Relaxed point defects in Bi4ITa3O16 (P1)

Each is one defect in a periodic cell, named by the atoms that it adds and removes. Nearby atoms may have rearranged, and its site needn't be the most stable one. Unless it was free, the lattice is the bulk crystal's, which may come from another functional.

Ta in place of one O atom (Bi16I4O63Ta13, charge +4, atomic moments summing to 0.7 μB), loosely relaxed in r2SCAN+rVV10:
96
Lattice="-11.3306 0.1184 0.1006 5.5769 -0.113 9.8844 -0.1218 11.8237 -0.063" pbc="T T T"
O -2.203 2.196 0.044
O -9.163 9.427 0.118
O -3.536 9.466 0.087
O -5.424 1.759 0.27
O -10.844 2.074 0.435
O -5.255 7.124 0.396
O -10.594 7.265 0.5
O -3.368 5.05 0.768
Bi -1.353 5.944 1.105
Ta -8.624 7.522 1.092
Ta -4.971 8.867 1.123
Ta 0.341 9.038 1.061
Bi -7.152 11.862 1.331
Bi -1.509 0.075 1.387
I -9.47 2.944 1.367
I -3.689 2.884 1.466
O -8.515 5.766 1.716
Bi -6.396 5.211 1.845
O 0.351 10.779 1.857
O -7.049 8.309 2.036
O -5.403 10.616 2.002
O -1.151 8.344 2.08
O -3.407 1.165 2.198
O -9.032 1.335 2.169
O -7.483 3.446 2.49
O -2.139 3.504 2.47
O -9.607 8.496 2.549
O -3.948 8.192 2.619
O 0.798 3.393 2.748
O -2.59 10.666 2.849
O -4.795 3.47 2.905
O -8.25 10.81 2.904
O -0.575 1.068 3.028
O -6.199 1.052 3.08
Ta -2.273 8.892 3.635
Bi 1.275 11.725 3.568
Bi -4.544 11.647 3.693
Ta -7.887 9.03 3.789
Ta -0.92 2.822 3.857
Bi 1.494 5.691 3.919
Ta -6.538 2.725 4.108
Bi -4.155 5.963 4.144
O -8.087 7.239 4.375
O -2.255 7.073 4.49
O -0.759 9.509 4.631
O -0.646 4.53 4.695
O -6.393 9.761 4.707
O -6.192 4.535 4.818
O -2.279 2.08 4.939
O 2.043 9.542 4.939
O -8.111 2.132 4.95
O -3.628 9.519 4.998
O -5.448 7.238 5.221
O 0.432 1.959 5.267
O 0.477 7.027 5.324
O -5.342 1.826 5.38
Ta 0.589 8.821 6
O -3.534 5.359 6.112
Bi -1.612 11.748 6.134
Bi -1.38 5.958 6.228
Ta -5.066 8.928 6.16
I 1.772 2.805 6.301
Bi -7.091 5.93 6.318
I -3.691 2.867 6.4
Bi -7.229 11.861 6.353
O 0.241 10.632 6.792
O -1.118 8.276 7.032
O -5.391 10.715 6.955
O -3.433 1.148 7.074
O 2.213 1.191 7.127
O -6.809 8.372 7.136
O -2.129 3.422 7.39
O 3.611 3.603 7.451
O -3.924 8.179 7.467
O 1.698 8.201 7.487
O 0.681 3.397 7.715
O -2.653 10.696 7.747
O -0.632 0.998 7.82
O 3.012 10.609 7.773
O -4.818 3.411 7.853
O -6.261 1.113 8.083
Bi -4.613 5.802 8.18
Ta 3.324 8.778 8.421
Ta -2.174 8.963 8.469
Bi 1.041 11.618 8.521
Bi -4.5 11.799 8.613
Ta 4.691 2.779 8.76
Ta -0.97 2.622 8.884
Bi 1.347 5.791 8.909
O 3.37 6.928 9.262
O -2.232 7.156 9.294
O 4.844 9.536 9.504
O 5.203 4.441 9.649
O -0.73 9.586 9.567
O -2.545 2.037 9.771
O -0.553 4.347 9.753

Ta in place of one O atom (Bi16I4O63Ta13, charge +6, atomic moments summing to 0.7 μB), loosely relaxed in r2SCAN+rVV10:
96
Lattice="-11.3306 0.1184 0.1006 5.5769 -0.113 9.8844 -0.1218 11.8237 -0.063" pbc="T T T"
O -2.216 2.185 0.026
O -3.568 9.461 0.043
O -5.458 1.753 0.338
O -9.126 9.378 0.252
O -5.339 7.11 0.435
O -10.87 2.1 0.453
O -10.529 7.216 0.493
O -3.453 5.053 0.783
Ta -8.439 7.61 1.029
Ta 0.339 8.983 1.036
Bi -1.491 5.936 1.082
Ta -4.951 8.854 1.138
Bi -7.135 11.861 1.299
Bi -1.469 0.073 1.381
I -9.452 2.941 1.382
I -3.684 2.864 1.505
O -8.486 5.832 1.667
Bi -6.402 5.166 1.892
O 0.366 10.701 1.877
O -5.39 10.603 1.988
O -9.04 1.284 2.132
O -6.988 8.281 2.145
O -1.081 8.263 2.145
O -3.382 1.136 2.196
O -7.507 3.387 2.431
O -2.121 3.492 2.455
O -3.903 8.159 2.603
O -9.606 8.254 2.646
O 0.856 3.4 2.768
O -2.58 10.636 2.815
O -8.261 10.698 2.874
O -0.553 1.053 3.04
O -4.786 3.408 2.956
O -6.243 0.997 3.091
Bi 1.354 6.143 3.557
Ta -2.247 8.908 3.637
Bi 1.243 11.769 3.557
Bi -4.543 11.665 3.67
Ta -7.861 9.086 3.825
Ta -0.877 2.851 3.871
Ta -6.563 2.696 4.12
Bi -4.107 5.967 4.129
O -8.11 7.119 4.458
O -2.25 7.071 4.509
O -0.613 4.566 4.649
O -0.743 9.555 4.633
O -6.309 4.55 4.741
O -6.369 9.761 4.717
O -8.184 2.147 4.929
O -2.25 2.16 4.961
O -3.619 9.486 5.006
O 2.086 9.514 4.973
O 0.42 1.942 5.283
O 0.467 7.087 5.253
O -5.414 7.219 5.269
O -5.463 1.785 5.396
Ta 0.586 8.876 6.013
O -3.498 5.28 6.08
Bi -1.476 0.017 6.203
Bi -1.344 5.926 6.2
Bi -7.088 6.08 6.158
Ta -5.047 8.988 6.196
I 1.787 2.821 6.298
Bi -7.072 0.091 6.402
I -3.653 2.952 6.455
O 0.252 10.643 6.83
O -1.111 8.275 7.003
O -5.369 10.741 6.973
O -3.415 1.181 7.071
O 2.227 1.19 7.079
O -6.822 8.358 7.103
O -2.116 3.468 7.407
O 3.567 3.489 7.401
O 1.68 8.163 7.463
O -3.959 8.254 7.546
O -0.599 1.014 7.843
O 0.719 3.358 7.759
O 3.034 10.607 7.777
O -2.629 10.72 7.761
O -4.789 3.456 7.913
O -6.24 1.129 8.088
Bi -4.603 5.859 8.408
Ta 3.286 8.767 8.394
Ta -2.171 8.972 8.382
Bi 1.115 11.662 8.51
Bi -4.338 0.081 8.693
Ta 4.673 2.781 8.755
Ta -0.949 2.607 8.93
Bi 1.239 5.775 8.918
O -2.316 7.085 9.163
O 3.31 6.931 9.264
O 4.825 9.436 9.527
O 5.133 4.514 9.574
O -0.821 9.47 9.632
O -2.558 1.991 9.733
O -0.57 4.355 9.757

Ta in place of one O atom (Bi16I4O63Ta13, charge -2, atomic moments summing to 0.8 μB), loosely relaxed in r2SCAN+rVV10:
96
Lattice="-11.3306 0.1184 0.1006 5.5769 -0.113 9.8844 -0.1218 11.8237 -0.063" pbc="T T T"
O -9.239 9.108 0.074
O -11.194 2.031 0.295
O -5.247 7.217 0.31
O -10.953 7.203 0.353
O -5.406 2.03 0.54
Ta -8.962 7.035 0.634
O -3.51 5.122 0.791
I -9.55 4.401 0.978
Bi -1.477 5.817 1.044
Ta -4.959 8.947 1.146
Ta 0.369 8.968 1.099
Bi -1.377 0.104 1.309
Bi -6.879 0.204 1.315
I -3.716 2.865 1.46
O -8.897 1.054 1.686
Bi -6.546 5.84 1.763
O 0.439 10.713 1.851
O -3.345 1.1 2.04
O -5.198 10.668 2.056
O -1.943 3.386 2.302
O -9.416 8.047 2.294
O -6.572 8.307 2.284
O -0.913 8.261 2.342
O -3.714 8.174 2.447
O -7.202 3.761 2.472
O -8.14 10.611 2.719
O -2.457 10.689 2.808
O -0.487 1.082 2.94
O -6.155 1.067 3.141
O -4.55 3.336 3.053
Bi 1.641 0.198 3.33
O 0.888 3.393 3.529
Ta -7.845 8.934 3.588
Ta -2.263 8.892 3.671
Bi -4.296 11.72 3.683
Ta -0.819 2.816 3.917
Ta -6.52 2.866 3.905
Bi 1.13 5.687 3.891
Bi -4.209 5.902 4.096
O -8.109 6.956 4.2
O -2.367 7.204 4.632
O -1.083 4.641 4.682
O 1.931 9.334 4.688
O -2.582 1.982 4.788
O -8.05 2.189 4.754
O -6.621 9.599 4.837
O -3.762 9.595 4.803
O -0.869 9.64 4.787
O -6.102 4.584 4.872
O -5.446 7.256 5.15
O 0.27 7.119 5.282
O -0.065 1.798 5.437
O -5.239 1.951 5.369
O 2.005 4.975 5.685
Bi -7.3 6.062 5.999
Ta 0.584 8.893 5.953
I -3.737 2.788 6.166
O -3.611 5.455 6.182
Ta -5.059 8.971 6.165
Bi -7.091 11.776 6.22
Bi -1.275 0.082 6.294
I 1.911 2.812 6.3
Bi -1.511 5.99 6.333
O -5.302 10.719 6.82
O 0.424 10.682 6.845
O 2.271 1.045 6.9
O -3.398 1.239 7.093
O 3.516 3.357 7.093
O -1.005 8.39 7.176
O -1.866 3.549 7.332
O 1.837 8.171 7.315
O -6.64 8.314 7.296
O -3.763 8.295 7.335
O 3.175 10.584 7.694
O -4.931 3.437 7.768
O -6.201 1.109 7.856
O 0.966 3.345 7.87
O -0.424 1.05 8.016
Bi -4.877 5.651 8.007
O -2.518 10.821 8.01
Ta 3.318 8.737 8.433
Ta -2.185 9.057 8.502
Bi 1.337 11.738 8.51
Ta 4.605 2.573 8.721
Ta -0.916 2.818 8.808
Bi 1.253 5.75 8.871
O -2.18 7.025 9.138
Bi -4.108 0.63 9.179
O 4.604 4.474 9.254
O 3.254 6.995 9.344
O 3.065 1.843 9.51
O -2.445 1.994 9.491
O -0.519 4.537 9.701
O 4.739 9.465 9.693
O 1.97 9.466 9.801
O -0.833 9.558 9.781

Ta in place of one Bi atom (Bi15I4O64Ta13, charge +2), loosely relaxed in r2SCAN+rVV10:
96
Lattice="-11.3306 0.1184 0.1006 5.5769 -0.113 9.8844 -0.1218 11.8237 -0.063" pbc="T T T"
O -10.995 2.082 0.34
O -10.995 7.255 0.291
O -5.399 7.251 0.333
O -5.286 2.017 0.448
O -3.506 5.105 0.578
O -9.131 5.009 0.66
Bi -1.558 5.934 0.998
Bi -7.21 6.107 1.131
Ta -5.017 8.972 1.13
Ta -10.686 8.933 1.151
Bi -1.483 11.814 1.242
I -3.841 2.851 1.343
Bi -6.979 0.085 1.435
I -9.242 2.987 1.51
O -5.293 10.759 2.031
O 0.293 10.596 2.054
O -3.332 1.229 2.162
O -8.981 1.22 2.345
O -0.976 8.274 2.276
O -7.662 3.572 2.414
O -1.929 3.624 2.377
O -3.802 8.28 2.422
O -6.659 8.427 2.404
O -9.454 8.306 2.468
O -0.282 1.088 2.839
O -4.814 3.51 2.818
O -2.514 10.735 2.823
O 1.069 3.435 2.943
O -8.241 10.851 2.942
O -6.206 1.161 3.132
Ta 1.287 11.59 3.361
Ta -0.808 2.88 3.607
Ta -2.203 8.884 3.572
Ta -7.913 8.973 3.678
Bi -4.342 11.697 3.689
Bi -4.384 5.986 3.838
Bi 1.305 5.863 3.886
Ta -6.517 2.91 3.951
O -2.453 7.11 4.404
O -0.504 4.57 4.633
O -6.308 4.774 4.563
O -8.202 7.267 4.617
O 1.66 9.804 4.599
O -3.839 9.606 4.781
O -1.805 2.063 4.926
O -1.021 9.609 4.886
O 0.874 0.545 4.991
O -7.96 2.429 5.034
O -6.701 9.701 4.957
O 0.259 7.164 5.196
O -5.431 7.254 5.204
O -5.241 2.177 5.315
O 2.187 4.933 5.621
O -3.578 5.087 5.587
Bi -1.577 5.949 6.025
Ta 0.58 8.914 6.035
Bi -7.185 6.049 6.132
Ta -5.055 8.939 6.112
Bi -1.221 0.011 6.156
I -3.735 2.911 6.333
Bi -7.247 11.858 6.256
I 2.002 2.924 6.411
O -5.346 10.753 6.888
O -3.364 1.207 7.035
O 0.319 10.617 7.002
O 2.402 1.216 7.146
O 1.936 8.293 7.189
O 3.513 3.561 7.281
O -6.614 8.349 7.345
O -0.956 8.281 7.282
O -3.797 8.269 7.352
O -2.066 3.674 7.484
O -4.826 3.52 7.699
O -0.433 1.229 7.805
O -2.536 10.7 7.798
O 3.133 10.675 7.768
O -6.165 1.179 7.854
O 0.942 3.524 7.931
Ta 3.437 8.829 8.51
Bi 1.292 11.736 8.534
Bi -4.377 11.757 8.513
Ta -2.229 8.93 8.55
Ta 4.763 2.618 8.83
Ta -0.938 2.858 8.761
Bi -4.39 5.845 8.805
Bi 1.186 5.851 8.783
O 3.16 7.051 9.282
O 4.993 4.52 9.405
O -2.523 7.088 9.387
O 3.243 1.952 9.667
O -0.625 4.607 9.656
O -2.303 2.069 9.827
O 1.838 9.495 9.754
O 4.692 9.549 9.788
O -3.829 9.57 9.841
O -0.993 9.61 9.858

Bi in place of one O atom (Bi17I4O63Ta12, charge +1), loosely relaxed in r2SCAN+rVV10:
96
Lattice="-11.3306 0.1184 0.1006 5.5769 -0.113 9.8844 -0.1218 11.8237 -0.063" pbc="T T T"
O -10.985 7.377 0.208
O -5.315 7.235 0.27
O -5.339 1.928 0.497
O -10.885 2.081 0.489
O -3.447 5.132 0.642
Bi -9.157 6.039 0.727
Bi -1.505 5.964 1.033
Ta -4.949 8.949 1.149
Ta -10.699 9.072 1.109
Bi -1.333 0.03 1.357
Bi -6.921 0.074 1.381
I -3.828 2.823 1.381
I -9.472 2.905 1.412
Bi -6.402 5.864 1.731
O 0.389 10.72 1.925
O -5.27 10.715 2.026
O -3.354 1.152 2.082
O -8.991 1.293 2.158
O -9.421 8.319 2.31
O -6.578 8.326 2.31
O -0.922 8.351 2.286
O -2 3.512 2.36
O -3.743 8.222 2.427
O -7.591 3.653 2.489
O -8.205 10.749 2.799
O -2.517 10.698 2.798
O -4.743 3.385 2.924
O 0.874 3.372 2.856
O -6.167 1.093 3.128
O -0.501 1.071 3.057
Ta -7.858 8.947 3.582
Ta -2.154 8.899 3.615
Bi 1.318 11.66 3.591
Bi -4.328 11.731 3.68
Ta -0.98 2.842 3.796
Bi 1.146 5.845 3.832
Ta -6.608 2.844 3.909
Bi -4.209 5.864 4.036
O -8.175 7.128 4.291
O -2.361 7.177 4.549
O -0.75 4.626 4.622
O 1.881 9.498 4.733
O -8.042 2.123 4.842
O -2.411 2.084 4.763
O -6.192 4.607 4.766
O -3.769 9.612 4.81
O -6.622 9.689 4.84
O -0.902 9.7 4.835
O -5.443 7.245 5.108
O 0.255 7.19 5.206
O -5.301 2 5.426
O 0.278 2.016 5.404
O 2.014 4.985 5.507
Bi -7.351 6.015 6.009
Ta 0.613 8.89 6.049
O -3.596 5.404 6.122
Ta -5.056 8.914 6.054
Bi -1.481 6.026 6.23
Bi -1.34 0.022 6.312
I -3.82 2.838 6.305
I 1.775 2.763 6.321
Bi -7.167 11.858 6.286
O -5.335 10.72 6.905
O 0.338 10.67 6.914
O 2.222 1.079 7.023
O -3.383 1.204 7.04
O -1.016 8.28 7.233
O -6.667 8.366 7.246
O -3.855 8.189 7.331
O 1.843 8.198 7.32
O -1.977 3.5 7.408
O 3.651 3.577 7.381
O 3.088 10.613 7.697
O -2.6 10.713 7.705
O -4.818 3.437 7.823
O 0.846 3.338 7.86
O -6.226 1.124 8.02
Bi -4.809 5.852 7.963
O -0.574 1.026 8.071
Ta 3.439 8.815 8.469
Ta -2.201 8.945 8.596
Bi -4.414 11.708 8.582
Bi 1.248 11.653 8.591
Ta 4.642 2.743 8.725
Ta -0.987 2.808 8.84
Bi 1.287 5.814 8.791
O 3.238 6.997 9.245
O -2.463 7.372 9.529
O 5.086 4.442 9.622
O 3.258 1.97 9.713
O -0.499 4.478 9.74
O 4.704 9.593 9.708
O -2.488 2.157 9.838
O 1.911 9.471 9.778
O -3.82 9.701 9.75
O -0.861 9.717 9.751

Bi in place of one O atom (Bi17I4O63Ta12, charge +3), loosely relaxed in r2SCAN+rVV10:
96
Lattice="-11.3306 0.1184 0.1006 5.5769 -0.113 9.8844 -0.1218 11.8237 -0.063" pbc="T T T"
O -10.956 7.389 0.08
O -5.444 7.274 0.21
O -10.815 1.981 0.44
O -5.292 2.159 0.479
O -3.786 5.089 0.545
Bi -7.157 6.159 1.063
Ta -4.962 8.954 1.123
Ta -10.615 9.052 1.159
Bi -1.29 0.046 1.333
I -9.335 2.806 1.329
Bi -2.236 6.358 1.336
I -3.798 2.886 1.394
Bi -10.603 5.611 1.386
Bi -7.043 11.837 1.35
O 0.443 10.674 1.926
O -8.923 1.174 2.112
O -3.358 1.159 2.063
O -5.255 10.648 2.077
O -3.643 8.081 2.227
O -0.907 8.33 2.232
O -6.599 8.269 2.308
O -7.583 3.551 2.392
O -9.414 8.156 2.385
O -1.953 3.707 2.544
O 0.929 3.34 2.73
O -2.515 10.656 2.742
O -8.168 10.678 2.791
O -0.457 1.065 3.036
O -4.741 3.398 2.961
O -6.143 1.073 3.129
Ta -7.876 8.889 3.615
Ta -2.097 8.937 3.611
Bi 1.355 11.665 3.598
Bi -4.301 11.794 3.652
Ta -0.907 2.848 3.808
Ta -6.606 2.863 3.869
Bi -4.396 5.852 3.995
Bi 1.508 5.811 4.233
O -2.382 7.076 4.329
O -7.984 7.195 4.623
O -6.301 4.629 4.73
O 1.903 9.503 4.69
O -2.287 2.052 4.795
O -8.076 2.177 4.826
O -0.429 4.514 4.81
O -3.735 9.505 4.752
O -6.567 9.668 4.822
O -0.868 9.711 4.792
O 0.25 7.23 5.12
O -5.367 7.217 5.28
O 0.397 1.887 5.406
O -5.402 1.961 5.458
O -3.572 5.229 5.832
Bi -1.512 5.992 6.025
Ta -5.099 9.002 5.977
Ta 0.658 8.918 6.054
O 2.131 5.329 6.168
Bi -1.288 0.123 6.25
Bi -6.97 0.17 6.326
I 1.819 2.785 6.316
Bi -7.11 5.972 6.322
I -3.86 2.842 6.354
O -5.292 10.749 6.877
O 0.421 10.715 6.851
O -3.39 1.151 7.023
O 2.334 1.155 7.039
O -0.944 8.319 7.221
O -2.054 3.439 7.336
O 1.902 8.241 7.267
O -6.592 8.312 7.316
O -3.802 8.267 7.342
O 3.695 3.474 7.356
O 3.149 10.644 7.708
O -2.516 10.688 7.687
O 0.841 3.352 7.845
O -4.773 3.419 7.869
O -0.518 1.044 8.03
O -6.172 1.083 8.073
Bi -4.329 6.378 8.286
Ta 3.477 8.867 8.477
Ta -2.154 9.011 8.523
Bi 1.124 5.844 8.618
Bi 1.321 11.67 8.557
Bi -4.405 11.766 8.58
Ta -0.994 2.812 8.759
Ta 4.703 2.754 8.764
O -2.492 7.073 9.234
O 3.074 7.053 9.246
O -0.803 4.618 9.485
O 3.314 1.949 9.744
O 5.022 4.41 9.705
O 1.878 9.508 9.741
O 4.764 9.55 9.729
O -2.42 1.987 9.755
O -3.702 9.56 9.817
O -0.886 9.651 9.782

Bi in place of one O atom (Bi17I4O63Ta12, charge +5), loosely relaxed in r2SCAN+rVV10:
96
Lattice="-11.3306 0.1184 0.1006 5.5769 -0.113 9.8844 -0.1218 11.8237 -0.063" pbc="T T T"
O -9.35 9.719 0.05
O -10.749 2.12 0.149
O -10.896 7.041 0.225
O -8.946 4.873 0.271
O -5.371 7.284 0.272
O -5.374 2.137 0.481
O -3.519 5.12 0.699
Ta -10.711 8.712 0.891
Bi -1.515 5.706 1.105
Bi -7.187 6.074 1.058
Ta -4.98 9.01 1.089
I -9.292 2.974 1.188
Bi -1.554 0.154 1.298
I -3.839 2.895 1.25
Bi -7.145 11.781 1.413
O -9.012 1.233 1.919
O -3.426 1.151 1.988
O -5.283 10.697 2.08
O -7.578 3.544 2.221
O -0.828 8.676 2.233
O -1.836 3.633 2.259
O -6.556 8.289 2.356
O -3.713 8.268 2.364
O -9.596 8.447 2.53
O -0.489 1.149 2.819
O -4.708 3.504 2.776
O -8.203 10.648 2.912
O -2.501 10.793 2.888
O -6.194 1.141 3.107
Bi 0.727 10.12 3.332
O 1.029 3.168 3.391
Ta -2.335 8.905 3.58
Ta -6.536 2.985 3.712
Bi -4.389 5.983 3.72
Ta -7.722 8.889 3.669
Bi -4.347 11.826 3.694
Ta -1.033 2.847 3.806
Bi 1.615 1.203 3.964
Bi 1.258 5.7 4.016
O -2.387 7.092 4.284
O -6.307 4.789 4.439
O -2.573 2.025 4.539
O -8.137 7.125 4.481
O -0.71 4.609 4.661
O -0.816 9.552 4.794
O -7.955 2.443 4.853
O 1.917 9.42 4.921
O -3.683 9.556 4.873
O -6.542 9.682 4.893
O -5.359 7.254 5.164
O -5.269 2.218 5.253
O 0.268 7.086 5.313
O -0.04 1.8 5.36
O -3.633 5.037 5.453
O 2.127 5.034 5.842
Bi -1.697 5.932 6.04
Bi -7.115 6.052 6.056
Ta -5.021 8.896 6.144
I -3.826 2.87 6.211
Bi -7.213 11.734 6.224
Bi -1.338 0.095 6.282
Ta 0.542 8.752 6.264
I 1.947 2.994 6.529
O -5.351 10.696 6.893
O 0.334 10.658 6.898
O -3.418 1.176 6.993
O 2.285 1.151 6.974
O 3.55 3.492 7.329
O -1.805 3.734 7.339
O -6.655 8.292 7.27
O -1.013 8.272 7.335
O 1.86 8.134 7.441
O -3.823 8.241 7.431
O -4.904 3.523 7.638
O 3.131 10.589 7.722
O -6.161 1.136 7.79
O -2.576 10.68 7.832
O -0.581 1.135 8.03
O 1.028 3.398 8.085
Ta 3.457 8.769 8.526
Bi 1.28 11.718 8.49
Bi -4.42 11.755 8.52
Bi -4.348 5.742 8.586
Ta -2.265 8.939 8.63
Ta 4.799 2.615 8.701
Ta -0.948 2.926 8.745
Bi 1.298 5.921 8.817
O 5.033 4.448 9.433
O 3.254 7.031 9.388
O -2.572 7.124 9.409
O -0.535 4.631 9.627
O 3.399 1.808 9.655
O -2.556 2.265 9.705
O 4.861 9.5 9.678
O 1.955 9.538 9.804
O -0.93 9.622 9.842

Bi in place of one O atom (Bi17I4O63Ta12, charge -1), loosely relaxed in r2SCAN+rVV10:
96
Lattice="-11.3306 0.1184 0.1006 5.5769 -0.113 9.8844 -0.1218 11.8237 -0.063" pbc="T T T"
O -11.091 7.399 0.225
O -5.293 7.243 0.266
O -5.322 2.047 0.435
O -10.935 2.228 0.411
O -3.467 5.114 0.593
Bi -9.19 5.946 0.768
Bi -1.529 5.946 1.065
Ta -4.947 8.938 1.188
Ta -10.727 9.038 1.151
Bi -7.025 11.856 1.219
Bi -1.292 0.014 1.4
I -3.801 2.855 1.371
O -9.027 0.52 1.483
I -9.527 2.994 1.451
Bi -6.43 5.771 1.688
O -3.364 1.134 2.019
O -5.201 10.639 2.115
O 0.244 10.575 2.097
O -2.022 3.538 2.33
O -9.406 8.356 2.343
O -7.381 3.728 2.44
O -6.517 8.232 2.403
O -0.929 8.24 2.377
O -3.711 8.188 2.462
O 0.66 3.746 2.763
O -7.964 10.632 2.833
O -2.466 10.722 2.87
O -0.349 1.212 2.952
O -4.671 3.371 2.961
O -6.132 1.095 3.062
Bi 1.566 11.754 3.295
Ta -7.821 8.873 3.621
Ta -2.166 8.882 3.656
Bi -4.308 11.771 3.674
Ta -0.976 2.902 3.78
Bi 1.039 5.928 3.812
Ta -6.562 2.821 3.873
Bi -4.234 5.899 4.094
O -8.202 7.027 4.277
O -8.114 2.098 4.596
O -2.39 7.194 4.64
O -2.392 2.038 4.699
O -0.887 4.684 4.654
O -6.175 4.599 4.798
O 1.899 9.443 4.761
O -3.791 9.615 4.847
O -0.937 9.639 4.931
O -6.659 9.621 4.973
O -5.475 7.242 5.18
O 0.292 2.142 5.345
O -5.328 2.001 5.433
O 1.956 4.885 5.401
O 0.256 7.158 5.377
Bi -7.396 5.926 6.004
Ta -5.067 8.934 6.108
Ta 0.632 8.917 6.072
O -3.637 5.391 6.151
Bi -1.338 -0.015 6.347
I -3.804 2.849 6.302
I 1.801 2.793 6.254
Bi -1.522 6.008 6.314
Bi -7.13 11.832 6.302
O 2.213 1.062 6.949
O -3.381 1.213 7.042
O -5.315 10.719 6.968
O 0.34 10.67 6.979
O -1.971 3.509 7.322
O 3.741 3.623 7.285
O -1.006 8.3 7.33
O -3.844 8.177 7.366
O 1.857 8.234 7.379
O -6.629 8.361 7.372
O 0.869 3.403 7.749
O 3.118 10.635 7.729
O -4.798 3.456 7.8
O -2.56 10.756 7.82
O -6.223 1.137 8.017
O -0.53 1.072 8.028
Bi -4.857 5.886 8.029
Ta 3.435 8.828 8.532
Ta -2.23 8.9 8.647
Bi 1.31 11.737 8.584
Ta 4.641 2.758 8.696
Bi -4.378 11.754 8.698
Ta -0.989 2.838 8.809
Bi 1.283 5.875 8.762
O 3.192 7.041 9.328
O 5.017 4.508 9.548
O 3.194 2.004 9.602
O -0.496 4.55 9.619
O -2.482 7.331 9.556
O -2.472 2.27 9.773
O 1.888 9.517 9.815
O 4.645 9.641 9.813
O -3.905 9.679 9.756
O -0.928 9.632 9.886

Bi in place of one O atom (Bi17I4O63Ta12, charge -3), loosely relaxed in r2SCAN+rVV10:
96
Lattice="-11.3306 0.1184 0.1006 5.5769 -0.113 9.8844 -0.1218 11.8237 -0.063" pbc="T T T"
O -0.939 9.758 -0.019
O -6.519 9.752 0.065
O -5.338 7.28 0.241
O -11.158 7.434 0.317
O -5.312 2.145 0.414
O -10.908 2.188 0.37
O -3.569 5.16 0.654
Bi -9.452 5.812 0.661
Bi -1.569 5.966 1.12
Ta -4.958 8.949 1.186
Ta -10.698 9.045 1.186
Bi -7.007 11.836 1.225
I -3.768 2.892 1.322
Bi -1.387 11.821 1.343
O -9 0.481 1.483
I -9.52 2.953 1.453
Bi -6.654 5.759 1.546
O -3.367 1.151 1.968
O -5.175 10.648 2.126
O 0.244 10.578 2.142
O -2.017 3.567 2.339
O -7.377 3.691 2.323
O -6.513 8.238 2.445
O -9.42 8.388 2.446
O -3.695 8.22 2.454
O -0.915 8.268 2.455
O 0.712 3.697 2.739
O -0.269 1.226 2.9
O -4.667 3.436 2.875
O -7.914 10.652 2.878
O -2.438 10.747 2.897
O -6.088 1.133 3.024
Bi 1.602 11.756 3.314
Ta -7.837 8.847 3.653
Ta -2.167 8.876 3.702
Bi -4.264 11.81 3.66
Ta -6.561 2.853 3.812
Ta -0.952 2.891 3.757
Bi -4.306 5.973 3.816
Bi 1.128 5.901 3.868
O -8.145 7.065 4.413
O -8.131 2.132 4.48
O -0.767 4.665 4.545
O -2.327 1.903 4.604
O -2.455 7.201 4.642
O -6.237 4.648 4.68
O 1.905 9.503 4.821
O -3.809 9.671 4.837
O -6.658 9.618 5.003
O -0.971 9.635 5.021
O 0.334 2.204 5.332
O -5.349 7.211 5.253
O 0.264 7.193 5.333
O -5.375 2.044 5.392
O -3.513 4.898 5.475
O 1.993 4.856 5.516
Ta 0.641 8.888 6.102
Ta -5.08 8.981 6.099
I -3.782 2.768 6.249
I 1.847 2.84 6.228
Bi -7.211 5.906 6.15
Bi -1.61 5.887 6.291
Bi -7.132 11.85 6.315
Bi -1.443 11.752 6.314
O 2.229 1.018 6.891
O -3.388 1.094 7.011
O 0.343 10.63 7.05
O -5.321 10.735 6.99
O -1.888 3.511 7.232
O 3.849 3.661 7.237
O -0.974 8.216 7.42
O 1.881 8.221 7.404
O -6.619 8.368 7.392
O -3.822 8.362 7.396
O 0.943 3.415 7.746
O -4.706 3.483 7.738
Bi -4.326 5.928 7.67
O 3.157 10.63 7.755
O -2.503 10.759 7.905
O -0.462 1.093 7.991
O -6.166 1.164 7.978
Bi 1.49 -0.045 8.631
Ta 3.457 8.816 8.562
Ta 4.683 2.796 8.692
Ta -2.224 8.873 8.682
Bi -4.36 11.779 8.715
Ta -0.976 2.836 8.759
Bi 1.253 5.911 8.752
O 3.172 7.036 9.355
O 3.204 1.97 9.471
O -0.558 4.604 9.508
O -2.461 2.214 9.661
O 4.877 4.41 9.715
O -2.632 7.404 9.686
O 1.888 9.52 9.822
O -3.906 9.719 9.815
